Relaxed point defects in ScGa7N8 (Cm)

Each is one defect in a periodic cell, named by the atoms that it adds and removes. Nearby atoms may have rearranged, and its site needn't be the most stable one. Unless it was free, the lattice is the bulk crystal's, which may come from another functional.

Tc in place of one Ga atom (Ga27N32Sc4Tc, charge -2), relaxed in HSE06:
64
Lattice="-5.2125 6.4452 5.5856 5.2125 6.4452 -5.5856 -5.2211 6.4452 -5.5887" pbc="T T T"
Ga 0.027 11.276 -8.409
N -0.625 9.675 -7.61
Ga -2.568 9.588 -7.517
Ga 2.583 9.659 -7.426
Ga -2.569 12.852 -7.427
N -0.606 12.873 -7.434
Ga -2.633 16.095 -7.449
N -3.494 10.035 -5.753
N 1.957 6.431 -5.557
Sc -0.212 9.605 -5.568
N 1.97 9.649 -5.578
Sc -5.186 12.824 -5.575
Ga -5.201 16.12 -5.571
N -3.211 16.104 -5.565
Ga -0.047 6.433 -5.536
Sc -5.091 6.541 -5.548
N -3.113 12.902 -5.548
Tc -2.773 8.554 -4.959
N -0.659 7.923 -4.556
Ga 2.515 8.048 -4.597
N -5.945 11.209 -4.572
N -0.591 11.389 -4.568
N -5.836 14.535 -4.64
Ga -2.572 14.502 -4.626
N -5.827 17.706 -4.649
N -6.006 8.089 -4.539
Ga -2.531 11.323 -4.538
N -3.233 4.811 -2.792
Ga 0.031 4.802 -2.767
N 2.004 4.808 -2.806
N -3.248 8.033 -2.787
Ga -0.033 8.006 -2.781
Ga -5.194 8.062 -2.79
Ga -5.224 11.254 -2.781
Ga -5.19 14.497 -2.812
N -3.234 14.493 -2.78
N 1.939 8.017 -2.724
N -3.255 11.298 -2.722
Ga 0.019 11.298 -2.748
N -0.663 3.192 -1.858
Ga -2.613 6.444 -1.917
N -0.66 6.39 -1.901
Ga -2.564 9.625 -1.92
N -5.897 9.658 -1.922
N -0.598 9.658 -1.851
N -5.805 12.888 -1.866
N -0.66 12.896 -1.879
Ga -7.765 12.9 -1.833
Ga -2.615 12.899 -1.814
Ga -5.181 6.449 0.017
N -3.208 6.432 -0.016
Sc -5.171 9.654 -0.01
N -3.106 9.663 -0.018
N -8.271 12.857 0.003
Ga -0.175 3.181 0.053
Ga -2.564 8.04 0.908
Ga -2.556 11.275 0.93
Ga -2.665 4.802 0.96
N -5.842 8.002 0.983
Ga -7.772 11.297 0.953
N -5.828 11.281 1.003
N -3.243 7.999 2.733
N -3.243 4.83 2.828
Ga -5.208 8.027 2.805
